Relaxed structures from a DFT study of Cu substituting for Al at the asymmetric 31° grain boundary (-5 -3 4)/(-3 2 1) in θ-CuAl2

They can include metastable forms and reference structures, such as a clean host or a free molecule. Learned potentials proposed many of the starting structures, and made any amorphous part.

A form of the boundary (Al152Cu82), relaxed in r2SCAN:
234
Lattice="9.7691 0 -0.006 3.799 11.289 -0.013 -3.2519 -2.8909 30.5439" pbc="T T T"
Al 10.495 5.033 0.236
Al 6.176 6.896 0.236
Cu 4.944 4.656 0.378
Cu 11.727 10.295 0.389
Al 10.507 8.063 0.567
Al 6.169 9.969 0.56
Al 3.822 8.698 1.049
Al 9.259 10.588 0.992
Cu 1.248 2.728 1.151
Cu 8.047 8.367 1.208
Al 9.804 0.485 1.325
Al 5.459 2.337 1.274
Al 8.559 2.993 1.742
Al 3.115 1.117 1.824
Cu 7.334 0.746 1.915
Cu 4.365 6.387 1.96
Al 3.144 4.138 2.115
Al 8.581 6.06 2.107
Al 6.247 4.775 2.568
Al 11.672 6.692 2.571
Cu 10.456 4.461 2.73
Cu 7.452 10.102 2.777
Al 6.238 7.851 2.926
Al 11.679 9.752 2.902
Al 5.002 10.39 3.349
Al 9.328 8.517 3.403
Cu 6.744 2.483 3.453
Cu 3.792 8.142 3.541
Al 1.188 2.139 3.624
Al 5.54 0.246 3.686
Al 8.675 0.874 4.075
Al 4.269 2.761 4.131
Cu 3.029 0.554 4.325
Cu 9.832 6.207 4.295
Al 8.688 3.846 4.396
Al 4.345 5.805 4.399
Al 7.367 6.454 4.943
Al 1.805 4.567 5.029
Cu 6.17 4.246 5.072
Al 11.648 7.812 5.14
Cu 3.266 9.989 5.095
Al 7.438 9.603 5.267
Al 5.122 8.208 5.686
Al 6.664 1.705 5.811
Al 10.572 10.237 5.822
Cu 2.316 2.286 5.879
Cu 9.225 8.001 5.917
Cu 3.925 4.129 6.225
Al 1.343 0.018 6.279
Al 4.226 0.799 6.494
Cu 7.85 3.651 6.672
Al 9.535 5.629 6.696
Cu 8.657 0.468 6.849
Al 3.11 6.306 6.927
Al 10.057 2.695 7.183
Al 6.223 5.298 7.432
Al 3.262 9.189 7.373
Al 7.297 7.937 7.465
Cu 8.761 9.969 7.549
Cu 5.393 2.78 7.658
Al 10.709 7.849 7.854
Cu 4.995 7.407 8.148
Al 2.87 2.499 8.336
Cu 1.535 4.714 8.316
Al 2.671 -0.755 8.595
Al 7.638 2.15 8.585
Cu 4.088 4.729 8.621
Al 7.279 -0.735 8.653
Cu 8.794 4.465 8.691
Al 0.219 0.444 9.06
Al 5.031 0.693 9.19
Cu 7.564 6.429 9.422
Cu 2.763 6.61 9.419
Al 8.821 8.666 9.73
Al 3.946 8.754 9.895
Al 10.044 6.162 10.094
Cu 6.401 8.452 10.11
Al 0.339 3.1 10.182
Cu 11.257 8.501 10.228
Al 5.211 3.226 10.282
Al 5.195 6.169 10.343
Al 2.675 1.425 10.837
Al 2.692 4.459 10.754
Cu 1.48 -0.806 10.908
Al 7.568 4.378 10.85
Cu 6.279 -0.828 10.968
Al 7.524 1.379 11.102
Cu 0.227 1.092 11.644
Cu 5.068 1.093 11.704
Al 7.626 10.165 11.671
Al -1.078 -1.066 11.751
Al 2.779 7.089 11.916
Al 7.638 7.056 11.893
Al 5.175 8.348 12.415
Al 9.991 8.336 12.425
Cu 3.878 3.014 12.483
Cu 8.828 3.024 12.531
Al 10.038 5.251 12.609
Al 5.162 5.184 12.765
Al 1.467 2.719 13.19
Al 6.35 2.726 13.225
Cu 2.695 4.954 13.297
Cu 7.615 4.951 13.341
Al 1.465 -0.308 13.432
Al 6.349 -0.291 13.467
Al 3.816 0.924 13.932
Al 8.726 0.932 13.937
Cu 1.518 6.915 14.086
Cu 6.417 6.911 14.118
Al 2.773 9.137 14.179
Al 7.656 9.134 14.175
Al 3.956 6.631 14.815
Al 8.853 6.631 14.804
Cu 5.217 8.859 14.882
Cu 10.095 8.861 14.891
Al 3.964 3.566 15
Al 8.865 3.557 15.027
Al 1.432 4.812 15.513
Al 6.333 4.803 15.539
Cu 0.202 -0.492 15.649
Cu 5.08 -0.489 15.657
Al 1.445 1.738 15.735
Al 6.342 1.738 15.724
Al 2.641 -0.764 16.364
Al 7.524 -0.768 16.36
Cu 3.881 1.458 16.421
Cu 8.78 1.454 16.453
Al 1.571 7.438 16.602
Al 6.481 7.445 16.607
Al 3.949 8.66 17.072
Al 8.833 8.678 17.107
Cu 2.683 3.419 17.198
Cu 7.602 3.415 17.242
Al 3.948 5.643 17.314
Al 8.83 5.65 17.349
Al 5.136 3.185 17.774
Al 0.259 3.118 17.93
Cu 1.469 5.345 18.008
Al 0.306 0.033 18.114
Al 5.122 0.021 18.124
Cu 6.419 5.355 18.056
Al 2.659 1.314 18.646
Al 7.518 1.28 18.623
Cu 5.229 7.276 18.835
Al 11.375 9.435 18.788
Cu 10.07 7.277 18.895
Al 6.47 9.493 18.855
Al 2.773 6.99 19.437
Cu 4.018 9.197 19.571
Cu 8.817 9.175 19.631
Al 2.729 3.991 19.689
Al 7.623 6.944 19.702
Al 7.605 3.911 19.785
Al 5.103 2.2 20.196
Cu -0.96 -0.132 20.312
Al 5.086 5.144 20.257
Cu 3.897 -0.083 20.429
Al 0.253 2.208 20.445
Al 9.958 5.269 20.358
Al 6.351 -0.385 20.644
Al 1.477 -0.296 20.809
Cu 7.534 1.759 21.12
Cu 2.733 1.941 21.117
Al 5.266 7.677 21.349
Al 10.078 7.925 21.479
Cu 1.504 3.904 21.848
Cu 6.21 3.64 21.918
Al 3.019 9.104 21.887
Al 7.626 9.124 21.944
Al 2.659 6.22 21.954
Cu 8.763 3.655 22.223
Al 7.428 5.87 22.204
Cu 5.302 0.962 22.392
Al -0.412 0.52 22.685
Cu 4.904 5.589 22.882
Cu 1.536 -1.6 22.991
Al 3.001 0.433 23.074
Al 4.075 3.071 23.107
Al 7.036 -0.82 23.166
Al 0.241 5.675 23.356
Al 7.188 2.063 23.612
Cu 1.641 7.901 23.69
Al 0.762 2.74 23.843
Cu 2.448 4.718 23.867
Al 6.071 7.57 24.045
Cu 6.372 4.24 24.314
Al 8.955 8.351 24.26
Cu 1.072 0.369 24.622
Al -0.275 -1.868 24.717
Cu 7.981 6.083 24.66
Al 3.634 6.664 24.728
Al 5.175 0.161 24.853
Al 2.86 -1.234 25.272
Cu 7.031 -1.62 25.444
Al -1.351 0.557 25.4
Al 8.492 3.802 25.51
Cu 4.128 4.123 25.468
Al 2.93 1.915 25.596
Al 5.952 2.565 26.14
Al 1.609 4.523 26.143
Cu 0.465 2.162 26.244
Cu 7.269 7.815 26.214
Al 6.028 5.608 26.408
Al 1.622 7.495 26.464
Al 9.109 6.231 26.915
Al 4.757 8.123 26.853
Cu 6.505 0.227 26.998
Al 0.969 -0.148 27.136
Cu 3.554 5.886 27.086
Al 5.295 -2.02 27.19
Al -1.382 -1.383 27.637
Al 4.06 0.518 27.613
Cu 2.845 -1.732 27.762
Cu -0.159 3.908 27.809
Al -1.375 1.677 27.968
Al 4.05 3.594 27.971
Al 1.716 2.309 28.432
Al 7.153 4.231 28.424
Cu 5.933 1.982 28.579
Cu 2.963 7.623 28.624
Al 7.182 7.252 28.715
Al 1.738 5.376 28.797
Al 0.493 7.885 29.214
Cu 2.25 0.002 29.331
Al 4.838 6.032 29.265
Cu 9.049 5.642 29.389
Al 1.039 -2.219 29.547
Al 6.476 -0.328 29.49
Al 4.128 -1.6 29.979
Al -0.21 0.306 29.972
Cu -1.43 -1.925 30.15
Cu 5.354 3.713 30.161
Al 4.121 1.473 30.303
Al -0.198 3.336 30.303

A form of the boundary (Al152Cu82), relaxed in r2SCAN:
234
Lattice="9.7691 0 -0.0006 3.799 11.289 -0.0075 -3.1626 -2.9632 30.4735" pbc="T T T"
Al 10.494 5.03 0.246
Al 6.17 6.898 0.223
Cu 4.944 4.657 0.381
Cu 11.729 10.291 0.393
Al 10.508 8.063 0.561
Al 6.163 9.977 0.55
Al 3.825 8.704 1.049
Al 9.263 10.593 0.995
Cu 1.24 2.725 1.16
Cu 8.041 8.379 1.186
Al 9.809 0.476 1.332
Al 5.468 2.333 1.29
Al 3.113 1.127 1.819
Al 8.563 2.991 1.766
Cu 7.349 0.738 1.93
Cu 4.357 6.394 1.956
Al 3.135 4.146 2.108
Al 8.575 6.066 2.092
Al 6.255 4.768 2.553
Al 11.668 6.686 2.566
Cu 10.448 4.457 2.756
Cu 7.445 10.115 2.765
Al 6.215 7.89 2.874
Al 11.698 9.752 2.922
Al 9.332 8.533 3.367
Al 4.993 10.398 3.388
Cu 6.762 2.471 3.468
Al 1.182 2.145 3.64
Cu 3.799 8.151 3.554
Al 5.542 0.263 3.691
Al 8.688 0.835 4.12
Al 4.268 2.773 4.115
Cu 3.031 0.578 4.317
Cu 9.801 6.22 4.279
Al 4.364 5.811 4.374
Al 8.69 3.814 4.459
Al 7.337 6.477 4.848
Cu 6.165 4.236 5.037
Al 1.753 4.637 5.094
Al 11.649 7.791 5.117
Cu 3.273 9.931 5.185
Al 7.448 9.635 5.252
Al 5.143 8.253 5.716
Al 10.58 10.249 5.79
Al 6.76 1.73 5.852
Cu 2.319 2.315 5.883
Cu 9.256 8.047 5.869
Cu 3.906 4.152 6.202
Al 1.352 0.023 6.258
Al 4.286 0.819 6.441
Al 9.302 5.722 6.691
Cu 7.764 3.765 6.756
Cu 8.676 0.344 6.928
Al 3.328 6.438 6.864
Al 9.922 2.569 6.967
Al 6.037 5.389 7.267
Al 7.374 7.918 7.419
Cu 8.753 9.981 7.505
Cu 5.413 2.777 7.647
Al 3.402 9.228 7.703
Al 10.784 7.793 7.769
Al 1.632 4.697 8.036
Cu 5.113 7.493 8.178
Al 2.86 2.312 8.336
Al 6.442 10.416 8.513
Al 7.204 -0.74 8.605
Al 7.654 2.144 8.595
Cu 4.054 4.627 8.617
Cu 9.004 4.373 8.684
Al 0.295 0.495 9.083
Al 5.002 0.654 9.18
Cu 7.653 6.341 9.31
Cu 2.782 6.559 9.334
Al 8.894 8.651 9.668
Al 10.105 6.166 10.096
Cu 6.511 8.395 10.084
Cu 4.045 8.502 10.147
Cu 11.332 8.504 10.088
Al 0.432 3.079 10.287
Al 5.263 3.193 10.266
Al 5.258 6.125 10.263
Cu 1.552 -0.859 10.849
Al 7.645 4.321 10.802
Al 2.744 4.427 10.771
Cu 6.344 -0.856 10.945
Al 2.713 1.373 10.877
Al 7.595 1.319 11.096
Al 2.834 10.12 11.629
Al 7.693 10.111 11.649
Cu 0.281 1.017 11.651
Cu 5.12 1.057 11.69
Al 7.727 6.996 11.826
Al 2.806 7.069 11.844
Al 5.263 8.324 12.358
Al 10.063 8.315 12.359
Cu 3.944 2.979 12.48
Cu 8.876 2.968 12.529
Al 10.099 5.198 12.59
Al 5.218 5.158 12.694
Al 1.527 2.677 13.185
Al 6.404 2.692 13.212
Cu 2.763 4.934 13.273
Cu 7.67 4.913 13.299
Al 1.528 -0.348 13.403
Al 6.408 -0.336 13.437
Al 3.875 0.888 13.922
Al 8.776 0.87 13.923
Cu 1.575 6.898 14.024
Cu 6.467 6.88 14.055
Al 2.812 9.135 14.134
Al 7.711 9.104 14.141
Al 4.008 6.617 14.758
Al 8.905 6.606 14.752
Cu 5.265 8.829 14.832
Cu 10.14 8.829 14.845
Al 4.02 3.535 14.981
Al 8.916 3.515 15.003
Al 1.488 4.791 15.468
Al 6.384 4.771 15.49
Cu 0.263 -0.522 15.626
Cu 5.138 -0.522 15.64
Al 1.499 1.7 15.719
Al 6.396 1.689 15.713
Al 2.693 -0.798 16.33
Al 7.592 -0.829 16.338
Cu 3.937 1.426 16.417
Cu 8.829 1.409 16.447
Al 1.627 7.436 16.549
Al 6.529 7.418 16.549
Al 3.996 8.643 17.035
Al 8.875 8.654 17.068
Cu 2.734 3.393 17.172
Cu 7.641 3.372 17.198
Al 4 5.615 17.259
Al 8.877 5.629 17.286
Al 5.186 3.148 17.777
Al 0.305 3.108 17.881
Cu 1.528 5.338 17.943
Cu 6.459 5.327 17.991
Al 0.341 -0.009 18.113
Al 5.141 -0.018 18.114
Al 7.598 1.238 18.627
Al 2.677 1.31 18.645
Al 2.711 -1.805 18.822
Al 7.57 -1.814 18.843
Cu 5.283 7.25 18.781
Cu 10.123 7.289 18.82
Al 2.808 6.988 19.375
Cu 4.06 9.162 19.526
Al 7.691 6.933 19.594
Cu 8.851 9.165 19.623
Al 7.659 3.879 19.7
Al 2.758 3.986 19.67
Al 5.145 2.181 20.209
Al 5.14 5.113 20.205
Al 9.971 5.227 20.184
Cu 6.359 -0.196 20.324
Cu -0.929 -0.197 20.384
Cu 3.893 -0.089 20.388
Al 0.299 2.14 20.375
Al 1.51 -0.345 20.803
Cu 7.621 1.748 21.138
Cu 2.751 1.965 21.162
Al 5.402 7.652 21.292
Al 10.109 7.811 21.388
Cu 1.4 3.933 21.788
Cu 6.35 3.679 21.855
Al 2.75 6.162 21.877
Al 3.2 9.046 21.867
Al 3.962 -2.11 21.958
Al 7.543 5.995 22.135
Cu 5.291 0.813 22.294
Al 8.771 3.609 22.436
Al -0.38 0.513 22.702
Al 7.002 -0.921 22.768
Cu 4.991 5.53 22.824
Cu 1.65 -1.675 22.967
Al 3.03 0.388 23.053
Al 4.367 2.917 23.205
Al 0.482 5.737 23.505
Cu 1.728 7.962 23.543
Al 7.076 1.868 23.607
Cu 2.64 4.541 23.716
Al 1.102 2.584 23.78
Al 6.117 7.487 24.03
Al 9.052 8.283 24.213
Cu 6.498 4.155 24.269
Cu 1.148 0.259 24.602
Cu 8.084 5.991 24.588
Al 3.644 6.576 24.619
Al -0.176 -1.943 24.682
Al 5.261 0.054 24.756
Al 2.956 -1.328 25.219
Cu 7.131 -1.625 25.286
Al -1.245 0.515 25.354
Al 8.65 3.669 25.378
Cu 4.239 4.07 25.435
Al 3.067 1.829 25.623
Al 1.714 4.493 26.013
Al 6.04 2.495 26.098
Cu 0.602 2.087 26.193
Cu 7.373 7.728 26.154
Al 6.136 5.533 26.357
Al 1.716 7.471 26.351
Al 9.222 6.161 26.831
Al 4.862 8.044 26.78
Cu 6.605 0.156 26.917
Cu 3.642 5.835 27.004
Al 5.411 -2.091 27.083
Al 1.072 -0.227 27.104
Al -1.294 -1.445 27.549
Al 4.189 0.417 27.597
Cu 2.958 -1.809 27.706
Cu -0.044 3.849 27.715
Al -1.264 1.621 27.905
Al 4.148 3.538 27.919
Al 1.829 2.24 28.379
Al 7.269 4.16 28.364
Cu 6.047 1.912 28.516
Cu 3.055 7.568 28.542
Al 1.841 5.315 28.705
Al 7.291 7.179 28.652
Al 0.594 7.83 29.139
Al 4.936 5.973 29.182
Cu 2.362 -0.072 29.286
Cu 9.164 5.581 29.311
Al 6.579 -0.397 29.423
Al 1.141 -2.287 29.477
Al 4.24 -1.671 29.921
Al -0.104 0.243 29.911
Cu -1.325 -1.984 30.079
Cu 5.46 3.649 30.09
Al 4.234 1.408 30.249
Al -0.091 3.277 30.225

A form of the boundary (Al152Cu82), relaxed in r2SCAN:
234
Lattice="9.7691 0 -0.0023 3.799 11.289 -0.0058 -3.2708 -3.0181 30.5473" pbc="T T T"
Al 6.17 6.895 0.22
Al 10.496 5.033 0.252
Cu 4.943 4.655 0.38
Cu 11.727 10.288 0.389
Al 10.506 8.064 0.562
Al 6.162 9.976 0.555
Al 3.821 8.695 1.041
Al 9.259 10.587 0.991
Cu 1.246 2.729 1.166
Cu 8.038 8.375 1.186
Al 9.806 0.483 1.325
Al 5.463 2.331 1.288
Al 3.113 1.122 1.828
Al 8.568 2.994 1.767
Cu 7.342 0.738 1.92
Cu 4.356 6.386 1.954
Al 3.141 4.142 2.114
Al 8.579 6.067 2.097
Al 6.26 4.764 2.553
Al 11.666 6.687 2.567
Cu 10.459 4.46 2.765
Cu 7.447 10.109 2.77
Al 6.212 7.882 2.876
Al 11.685 9.745 2.91
Al 9.32 8.524 3.381
Al 4.997 10.393 3.366
Cu 6.761 2.463 3.466
Cu 3.796 8.139 3.541
Al 1.198 2.15 3.646
Al 5.548 0.242 3.697
Al 8.693 0.851 4.087
Al 4.276 2.762 4.121
Cu 3.034 0.561 4.329
Cu 9.806 6.216 4.29
Al 4.384 5.818 4.384
Al 8.697 3.804 4.455
Al 7.317 6.486 4.857
Cu 6.181 4.23 5.034
Al 1.748 4.623 5.133
Al 11.635 7.798 5.121
Cu 3.259 9.967 5.1
Al 7.402 9.601 5.259
Al 6.738 1.681 5.838
Al 5.05 8.285 5.776
Al 10.589 10.216 5.833
Cu 2.339 2.299 5.89
Cu 9.203 8.019 5.882
Cu 3.936 4.137 6.2
Al 1.365 -0.021 6.293
Al 4.277 0.779 6.466
Cu 7.773 3.679 6.744
Al 9.272 5.677 6.679
Cu 8.7 0.305 6.897
Al 3.267 6.383 6.874
Al 9.948 2.554 6.984
Al 6.086 5.321 7.301
Cu 3.039 8.892 7.326
Al 7.299 7.933 7.44
Cu 8.781 9.943 7.542
Cu 5.411 2.75 7.66
Al 10.66 7.736 7.842
Al 1.57 4.69 8.114
Cu 5.061 7.363 8.188
Al 2.874 2.319 8.345
Al 2.718 -0.763 8.605
Al 7.354 -0.847 8.64
Al 7.67 2.065 8.579
Cu 4.034 4.639 8.626
Cu 8.907 4.378 8.703
Al 0.285 0.485 9.069
Al 5.11 0.633 9.182
Cu 7.552 6.356 9.352
Cu 2.749 6.56 9.388
Al 8.808 8.639 9.713
Al 3.894 8.818 9.703
Cu 6.381 8.405 10.095
Al 10.011 6.143 10.151
Cu 11.249 8.443 10.207
Al 0.351 3.069 10.298
Al 5.208 3.172 10.285
Al 5.179 6.121 10.336
Al 7.572 4.326 10.837
Al 2.686 4.407 10.797
Cu 1.452 -0.864 10.891
Al 2.662 1.371 10.881
Cu 6.292 -0.874 10.965
Al 7.533 1.327 11.114
Al -1.065 -1.145 11.741
Cu 0.22 1.025 11.69
Cu 5.069 1.041 11.706
Al 7.616 10.115 11.667
Al 7.621 6.999 11.861
Al 2.786 7.064 11.899
Al 5.16 8.303 12.389
Al 9.981 8.286 12.411
Cu 3.883 2.958 12.5
Cu 8.811 2.969 12.556
Al 10.036 5.183 12.63
Al 5.151 5.14 12.757
Al 1.466 2.661 13.217
Al 6.341 2.675 13.24
Cu 2.698 4.907 13.309
Cu 7.602 4.906 13.336
Al 1.462 -0.368 13.439
Al 6.349 -0.349 13.466
Al 3.815 0.862 13.938
Al 8.718 0.869 13.96
Cu 1.512 6.866 14.072
Cu 6.408 6.866 14.109
Al 2.769 9.082 14.182
Al 7.647 9.09 14.159
Al 3.951 6.583 14.812
Al 8.844 6.584 14.795
Cu 5.215 8.806 14.881
Cu 10.086 8.809 14.882
Al 3.962 3.504 15.009
Al 8.855 3.503 15.035
Al 1.435 4.754 15.51
Al 6.328 4.753 15.536
Cu 0.204 -0.551 15.664
Cu 5.075 -0.549 15.664
Al 6.34 1.675 15.733
Al 1.446 1.674 15.75
Al 2.643 -0.832 16.386
Al 7.521 -0.825 16.363
Cu 3.882 1.391 16.436
Cu 8.778 1.391 16.473
Al 1.572 7.388 16.585
Al 6.475 7.396 16.607
Al 3.941 8.607 17.079
Al 8.828 8.626 17.106
Cu 2.689 3.352 17.21
Cu 7.592 3.351 17.236
Al 3.949 5.582 17.305
Al 8.824 5.596 17.328
Al 5.139 3.117 17.789
Al 0.255 3.074 17.915
Cu 1.479 5.289 17.989
Cu 6.407 5.299 18.045
Al 0.309 -0.028 18.134
Al 5.13 -0.046 18.156
Al 7.504 1.194 18.646
Al 2.67 1.259 18.684
Cu 5.221 7.217 18.839
Al 11.355 9.402 18.804
Al 2.674 -1.858 18.878
Cu 10.07 7.233 18.855
Al 2.758 6.931 19.432
Cu 3.999 9.132 19.58
Al 2.718 3.932 19.709
Al 7.604 3.85 19.748
Al 7.628 6.887 19.664
Cu 8.838 9.121 19.655
Al 5.111 2.137 20.21
Al 9.939 5.189 20.247
Cu -0.959 -0.185 20.338
Al 5.082 5.086 20.261
Cu 3.91 -0.147 20.45
Al 0.279 2.114 20.394
Al 6.396 -0.56 20.842
Al 1.482 -0.382 20.833
Cu 7.542 1.698 21.158
Cu 2.738 1.902 21.194
Al 5.181 7.625 21.363
Al 10.006 7.772 21.476
Cu 1.384 3.88 21.842
Cu 6.256 3.618 21.92
Al 7.572 9.021 21.94
Al 2.936 9.105 21.905
Al 2.62 6.193 21.966
Al 7.417 5.938 22.2
Cu 5.229 0.895 22.358
Al 8.721 3.568 22.431
Al -0.37 0.521 22.703
Cu 4.879 5.508 22.885
Cu 1.509 -1.685 23.003
Al 2.991 0.324 23.105
Cu 7.252 -0.634 23.219
Al 4.204 2.937 23.245
Al 0.342 5.704 23.561
Cu 1.591 7.952 23.648
Al 7.024 1.875 23.672
Cu 2.517 4.578 23.801
Al 1.019 2.58 23.866
Al 6.013 7.479 24.079
Cu 6.354 4.121 24.345
Al 8.925 8.278 24.252
Al -0.298 -1.958 24.713
Cu 1.087 0.239 24.663
Cu 7.951 5.958 24.655
Al 3.552 6.576 24.708
Al 5.24 -0.028 24.769
Al 2.888 -1.343 25.287
Cu 7.031 -1.709 25.445
Al -1.345 0.46 25.424
Al 8.542 3.635 25.412
Cu 4.109 4.027 25.511
Al 2.973 1.771 25.688
Al 1.594 4.454 26.09
Al 5.906 2.44 26.162
Cu 7.256 7.696 26.217
Cu 0.484 2.042 26.256
Al 6.014 5.496 26.424
Al 1.597 7.406 26.459
Al 4.742 8.016 26.849
Al 9.092 6.108 26.899
Cu 6.494 0.118 27.005
Cu 3.53 5.794 27.079
Al 5.293 -2.135 27.179
Al 0.97 -0.266 27.165
Al -1.395 -1.488 27.636
Al 4.078 0.375 27.669
Cu 2.843 -1.851 27.775
Cu -0.169 3.797 27.78
Al -1.375 1.571 27.978
Al 4.03 3.493 27.992
Al 1.711 2.191 28.448
Al 7.149 4.116 28.431
Cu 5.934 1.871 28.591
Cu 2.948 7.52 28.625
Al 7.177 7.136 28.717
Al 1.722 5.264 28.778
Al 0.484 7.775 29.22
Al 4.827 5.927 29.257
Cu 2.253 -0.118 29.359
Cu 9.045 5.528 29.38
Al 6.47 -0.437 29.504
Al 1.031 -2.329 29.554
Al 4.128 -1.719 29.99
Al -0.216 0.194 29.984
Cu -1.437 -2.031 30.156
Cu 5.347 3.603 30.165
Al 4.121 1.362 30.325
Al -0.206 3.224 30.293

The guest in the perfect crystal (Al95Cu49), relaxed in r2SCAN:
144
Lattice="12.9551 0 0 -0.4446 12.9475 0 -6.393 -6.3407 12.3674" pbc="T T T"
Al 3.413 2.204 0.249
Al 7.59 6.521 0.249
Al 11.754 10.833 0.244
Cu 8.567 0.081 0.386
Cu -0.217 4.399 0.387
Cu 3.986 8.71 0.401
Al 6.253 3.63 0.533
Al 10.409 7.938 0.526
Al 1.644 12.153 0.551
Al 6.252 0.972 1.022
Al 10.424 5.284 1.02
Cu 1.645 9.581 1.029
Cu -0.209 0.21 1.159
Cu 3.943 4.54 1.162
Cu 8.119 8.853 1.161
Al 9.102 2.405 1.304
Al 0.307 6.745 1.295
Al 4.483 11.028 1.305
Al 11.765 2.49 1.789
Al 2.972 6.837 1.79
Al 7.146 11.129 1.793
Cu 3.943 0.355 1.931
Cu 8.119 4.674 1.936
Cu -0.7 8.994 1.92
Al 10.432 -0.395 2.071
Al 1.641 3.926 2.075
Al 5.83 8.227 2.082
Al 1.646 1.258 2.553
Al 5.813 5.571 2.571
Al 9.977 9.897 2.564
Cu 8.121 0.507 2.707
Cu -0.663 4.826 2.705
Cu 3.543 9.137 2.71
Al 4.479 2.688 2.847
Al 8.65 7.004 2.85
Al -0.121 11.297 2.828
Al 2.976 -1.561 3.32
Al 7.14 2.779 3.339
Al -1.645 7.097 3.338
Cu -0.658 0.639 3.476
Cu 3.501 4.97 3.479
Al 1.215 8.57 3.526
Cu 7.678 9.281 3.483
Al 5.815 -0.107 3.62
Al 9.986 4.205 3.622
Al 9.988 1.55 4.11
Al 1.195 5.904 4.101
Al 5.374 10.185 4.114
Cu 3.504 0.781 4.248
Cu -1.107 9.418 4.247
Cu 7.676 5.103 4.259
Al 8.651 -1.339 4.396
Al -0.127 2.974 4.39
Al 4.041 7.293 4.395
Al -1.64 -1.255 4.88
Al 2.527 3.063 4.879
Al 6.699 7.378 4.888
Cu 7.678 0.937 5.027
Cu -1.106 5.253 5.024
Cu 3.062 9.563 5.021
Al 1.201 0.164 5.157
Al 5.366 4.491 5.17
Al 9.542 8.805 5.165
Al 1.2 -2.501 5.647
Al 5.365 1.835 5.655
Al 9.538 6.149 5.664
Cu -1.106 1.072 5.796
Cu 3.055 5.395 5.796
Cu 7.234 9.705 5.802
Al 4.042 -1.058 5.936
Al 8.21 3.26 5.945
Al -0.576 7.578 5.938
Al 6.699 -0.966 6.43
Al -2.083 3.35 6.429
Al 2.078 7.669 6.424
Cu -1.109 -3.098 6.568
Cu 3.058 1.216 6.567
Cu 7.233 5.534 6.579
Al -3.415 0.46 6.712
Al 0.752 4.779 6.709
Al 4.924 9.093 6.712
Al -3.418 -2.199 7.208
Al 0.752 2.119 7.199
Al 4.924 6.436 7.207
Cu 3.061 -2.954 7.342
Cu 7.231 1.362 7.347
Cu -1.558 5.676 7.348
Al -0.582 -0.773 7.486
Al 3.588 3.547 7.483
Al 7.765 7.861 7.493
Al 2.08 -0.682 7.971
Al 6.249 3.634 7.979
Al -2.534 7.949 7.98
Cu 7.23 -2.81 8.12
Cu -1.556 1.506 8.119
Cu 2.614 5.826 8.115
Al 0.753 -3.57 8.256
Al 4.922 0.747 8.258
Al -3.862 5.057 8.271
Al 0.304 6.721 8.749
Al 4.922 -1.909 8.751
Al -3.866 2.397 8.765
Cu -1.556 -2.671 8.892
Cu 2.609 1.645 8.886
Cu 6.787 5.955 8.899
Al 7.765 -0.48 9.038
Al -1.023 3.832 9.036
Al 3.152 8.15 9.031
Al 6.255 -4.711 9.529
Al -2.536 -0.392 9.526
Al 1.639 3.926 9.519
Cu 2.615 -2.524 9.662
Cu 6.784 1.791 9.669
Cu -2.004 6.101 9.672
Al -3.863 -3.286 9.809
Al 0.305 1.033 9.806
Al 4.479 5.352 9.805
Al 0.305 -1.623 10.296
Al 4.47 2.695 10.289
Al -4.309 7.003 10.312
Cu 6.789 -2.377 10.439
Cu -2.001 1.932 10.443
Cu 2.173 6.254 10.434
Al -1.027 -4.516 10.584
Al 3.144 -0.198 10.577
Al -5.638 4.103 10.605
Al 1.635 -4.421 11.067
Al 5.805 -0.104 11.064
Al -2.984 4.192 11.096
Cu -2.003 -2.234 11.213
Cu 2.166 2.08 11.206
Cu 6.352 6.388 11.216
Al 4.481 -2.996 11.35
Al -4.323 1.404 11.422
Al -0.135 5.644 11.351
Al 4.486 -5.655 11.839
Al -4.308 -1.298 11.837
Al -0.134 2.989 11.842
Cu 2.168 -2.098 11.982
Cu 6.301 2.223 11.98
Cu -2.452 6.53 11.988
Al -5.631 -4.225 12.125
Al -1.466 0.093 12.127
Al 2.701 4.41 12.119
